Relaxed structures: Pnma SrHfO3(010) on I4/mmm Ba2SnO4(001)

1 cell of SrHfO3(010) on 2 of Ba2SnO4(001), with [100] along [1-10]; the film is strained by +1.7% and +1.4% in the plane and −0.7% along its normal. The learned potential PET-MAD placed the film on the substrate, for up to three pairs of terminations. DFT then relaxed up to 6 Å on each side of the interface, with the rest of the substrate held and the rest of the film rigid, and the same atoms of each slab alone.

The interface (12 Ba, 10 Hf, 54 O, 6 Sn and 10 Sr atoms), relaxed in r2SCAN+rVV10:
92
Lattice="4.1438 4.1438 0 -4.1438 4.1438 0 0 0 51.2" pbc="T T F"
O -0.004 0.003 6.785
O -0.004 4.147 6.785
Ba -2.071 2.072 6.882
Ba 2.072 2.072 6.882
O -0.002 2.074 8.827
O -2.075 4.144 8.826
Sn -0.004 4.145 8.824
O 2.069 4.144 8.826
Sn 4.14 4.145 8.824
O -0.002 6.217 8.827
Ba 2.067 2.071 10.769
Ba 2.067 6.215 10.769
O -0.001 0.005 10.893
O -0.001 4.149 10.893
O -2.072 2.072 13.389
O 2.072 2.072 13.389
Ba 0 0 13.514
Ba 0 4.144 13.514
Sn -2.072 2.072 15.46
O 0 2.072 15.46
Sn 2.072 2.072 15.46
O -2.072 4.144 15.46
O 2.072 4.144 15.46
O 0 6.216 15.46
Ba 0 0 17.406
Ba 0 4.144 17.406
O -2.072 2.072 17.531
O 2.072 2.072 17.531
O -0.034 0.042 20.029
O 0.04 4.105 20.029
Ba -2.063 2.063 20.167
Ba 2.063 2.079 20.167
O -2.069 4.129 22.049
O -0.013 6.217 22.044
Sn -4.136 4.139 22.083
Sn -0.003 4.151 22.084
O 0.013 2.073 22.172
O 2.075 4.155 22.169
Ba 2.065 2.074 24.14
O -4.047 4.057 24.145
O -0.08 4.244 24.145
Ba 2.075 6.209 24.139
O -0.142 2.08 26.079
O 2.082 3.998 26.09
Hf 0.005 0.031 26.235
Hf 0.032 4.148 26.235
O -2.061 4.292 26.437
O 0.15 6.224 26.443
Sr -1.983 2.166 28.229
Sr -1.98 6.3 28.231
O 0.211 3.835 28.253
O 3.851 4.369 28.253
O -2.062 4.396 29.994
O 0.253 6.224 29.977
Hf -4.133 4.143 30.274
Hf 0.001 4.155 30.274
O 2.081 3.915 30.544
O -0.225 2.079 30.558
Sr 1.966 2.001 32.292
O -3.791 3.906 32.291
O -0.209 4.516 32.291
Sr 1.998 6.11 32.291
O -0.215 2.083 34.014
O 2.078 3.926 34.03
Hf 0.008 0.011 34.313
Hf 0.007 4.155 34.313
O -2.063 4.385 34.595
O 0.233 6.228 34.61
Sr -1.984 2.197 36.335
O 0.224 3.794 36.334
O 3.807 4.402 36.335
Sr -1.953 6.308 36.335
O -2.062 4.385 38.073
O 0.236 6.227 38.059
Hf 0.008 0.011 38.356
Hf 0.008 4.155 38.356
O 2.079 3.925 38.638
O -0.216 2.082 38.655
Sr 1.965 1.994 40.35
O -3.78 3.923 40.37
O -0.211 4.52 40.37
Sr 1.989 6.112 40.352
O -0.301 2.081 42.131
O 2.078 3.844 42.132
Hf -4.101 4.167 42.435
Hf 0.018 4.191 42.435
O -2.06 4.485 42.679
O 0.338 6.232 42.684
Sr -1.797 2.156 44.234
Sr 2.155 2.35 44.232
O 0.162 3.744 44.404
O 3.74 4.314 44.403

The strained slab of Pnma SrHfO3(010) alone (10 Hf, 30 O and 10 Sr atoms), relaxed in r2SCAN+rVV10:
50
Lattice="4.1438 4.1438 0 -4.1438 4.1438 0 0 0 32" pbc="T T F"
O 0.011 2.084 6.832
O 2.085 4.156 6.871
Hf -0.022 0.056 7.085
Hf 0.053 4.116 7.085
O -2.059 4.162 7.254
O 0.019 6.229 7.261
Sr -2.068 2.128 8.861
Sr -2.014 6.216 8.867
O -0.254 0.281 9.002
O 0.249 3.856 9.002
O -2.059 4.366 10.744
O 0.22 6.228 10.719
Hf -0.009 4.147 11.041
Hf 0.006 8.278 11.041
O -0.18 2.083 11.337
O 2.084 3.962 11.314
Sr 1.97 2.005 13.042
O -3.788 3.91 13.04
O -0.206 4.519 13.041
Sr 2.001 6.113 13.04
O -0.212 2.086 14.764
O 2.082 3.93 14.779
Hf 0.012 0.015 15.062
Hf 0.011 4.158 15.062
O -2.059 4.389 15.344
O 0.237 6.231 15.359
Sr -1.981 2.2 17.084
O 0.228 3.798 17.084
O 3.811 4.405 17.084
Sr -1.95 6.312 17.084
O -2.059 4.388 18.822
O 0.24 6.231 18.808
Hf 0.012 0.015 19.106
Hf 0.011 4.158 19.106
O -0.212 2.086 19.404
O 2.082 3.928 19.387
Sr 1.969 1.997 21.099
O -3.777 3.927 21.12
O -0.207 4.524 21.12
Sr 1.992 6.115 21.101
O -0.297 2.085 22.88
O 2.081 3.848 22.881
Hf -4.098 4.17 23.184
Hf 0.022 4.195 23.184
O -2.057 4.488 23.429
O 0.342 6.235 23.433
Sr -1.794 2.159 24.984
Sr 2.158 2.354 24.981
O 0.166 3.748 25.153
O 3.744 4.317 25.152

The interface (12 Ba, 10 Hf, 54 O, 6 Sn and 10 Sr atoms), relaxed in r2SCAN+rVV10:
92
Lattice="4.1438 4.1438 0 -4.1438 4.1438 0 0 0 51.2" pbc="T T F"
O -0.004 0.003 6.57
O -0.004 4.147 6.57
Ba -2.071 2.072 6.667
Ba 2.072 2.072 6.667
O -0.002 2.074 8.612
O -2.075 4.144 8.611
Sn -0.004 4.145 8.609
O 2.069 4.144 8.611
Sn 4.14 4.145 8.609
O -0.002 6.217 8.612
Ba 2.067 2.071 10.554
Ba 2.067 6.215 10.554
O -0.001 0.005 10.678
O -0.001 4.149 10.678
O -2.072 2.072 13.175
O 2.072 2.072 13.175
Ba 0 0 13.299
Ba 0 4.144 13.299
Sn -2.072 2.072 15.245
O 0 2.072 15.245
Sn 2.072 2.072 15.245
O -2.072 4.144 15.245
O 2.072 4.144 15.245
O 0 6.216 15.245
Ba 0 0 17.192
Ba 0 4.144 17.192
O -2.072 2.072 17.316
O 2.072 2.072 17.316
O -0.015 0.017 19.821
O 0.019 4.125 19.821
Ba -2.065 2.068 19.938
Ba 2.07 2.076 19.938
O -2.069 4.15 21.849
O 0.009 6.215 21.847
O 0.005 2.071 21.904
Sn -4.137 4.139 21.889
Sn -0.002 4.147 21.889
O 2.075 4.146 21.902
Ba -2.066 2.068 23.793
Ba 2.071 2.077 23.793
O -0.04 4.177 23.968
O 0.035 8.243 23.967
O 1.654 2.171 26.314
O 2.176 5.797 26.314
Sr -0.013 0.11 26.453
Sr 0.111 4.124 26.453
O -1.883 4.072 28.057
O -0.069 6.401 28.061
Hf -2.123 6.141 28.319
Hf 2.001 6.161 28.319
O -0.072 1.76 28.609
O 1.764 4.069 28.609
Sr -0.156 3.951 30.373
Sr 3.956 3.986 30.375
O -1.792 5.901 30.36
O 1.771 6.502 30.36
O -0.073 1.768 32.093
O 1.777 4.068 32.077
Hf -2.144 6.14 32.376
Hf 2 6.14 32.376
O -1.918 4.069 32.673
O -0.071 6.371 32.658
O 1.655 2.243 34.398
Sr -4.105 4.15 34.398
Sr 0.008 4.182 34.398
O 2.217 5.78 34.397
O -1.915 4.069 36.122
O -0.07 6.37 36.136
Hf -2.143 6.14 36.419
Hf 2 6.14 36.419
O -0.073 1.767 36.701
O 1.777 4.068 36.718
Sr -0.154 3.951 38.441
Sr 3.959 3.986 38.442
O -1.799 5.892 38.441
O 1.783 6.501 38.441
O -0.073 1.768 40.18
O 1.777 4.068 40.164
Hf -2.153 6.114 40.443
Hf 1.972 6.133 40.444
O -0.073 6.388 40.733
O -1.901 4.067 40.754
O 1.731 2.24 42.48
O 2.221 5.843 42.48
Sr -0.079 4.106 42.629
Sr -0.034 8.207 42.625
O -2.14 4.061 44.237
O -0.077 6.141 44.24
Hf 1.964 2.037 44.402
Hf 2.037 6.101 44.401
O -0.076 1.982 44.603
O 1.988 4.062 44.63

The strained slab of Pnma SrHfO3(010) alone (10 Hf, 30 O and 10 Sr atoms), relaxed in r2SCAN+rVV10:
50
Lattice="4.1438 4.1438 0 -4.1438 4.1438 0 0 0 32" pbc="T T F"
O 1.599 2.159 6.85
O 2.161 5.737 6.85
Sr 0.005 0.193 7.028
Sr 0.198 4.144 7.026
O -1.804 4.077 8.575
O -0.063 6.48 8.581
Hf -2.106 6.155 8.822
Hf 2.015 6.179 8.822
O -0.071 1.688 9.121
O 1.693 4.069 9.123
Sr -0.161 3.954 10.908
Sr 3.957 3.979 10.911
O -1.794 5.908 10.879
O 1.778 6.499 10.879
O -0.072 1.768 12.615
O 1.778 4.068 12.599
Hf -2.142 6.14 12.898
Hf 2.001 6.14 12.898
O -1.917 4.069 13.195
O -0.07 6.37 13.179
O 1.657 2.243 14.919
Sr -4.104 4.15 14.92
Sr 0.009 4.182 14.919
O 2.218 5.78 14.919
O -1.914 4.069 16.644
O -0.069 6.37 16.658
Hf -2.142 6.14 16.941
Hf 2.001 6.14 16.941
O -0.072 1.766 17.223
O 1.778 4.068 17.24
Sr -0.153 3.951 18.963
Sr 3.96 3.986 18.964
O -1.798 5.892 18.962
O 1.784 6.501 18.963
O -0.072 1.768 20.701
O 1.778 4.068 20.686
Hf -2.152 6.113 20.965
Hf 1.973 6.132 20.966
O -1.9 4.067 21.276
O -0.072 6.388 21.255
O 1.732 2.24 23.002
O 2.222 5.843 23.002
Sr -0.033 8.207 23.146
Sr -0.078 4.106 23.151
O -2.139 4.061 24.758
O -0.076 6.141 24.762
Hf 1.965 2.037 24.923
Hf 2.038 6.101 24.923
O -0.075 1.981 25.124
O 1.989 4.062 25.151
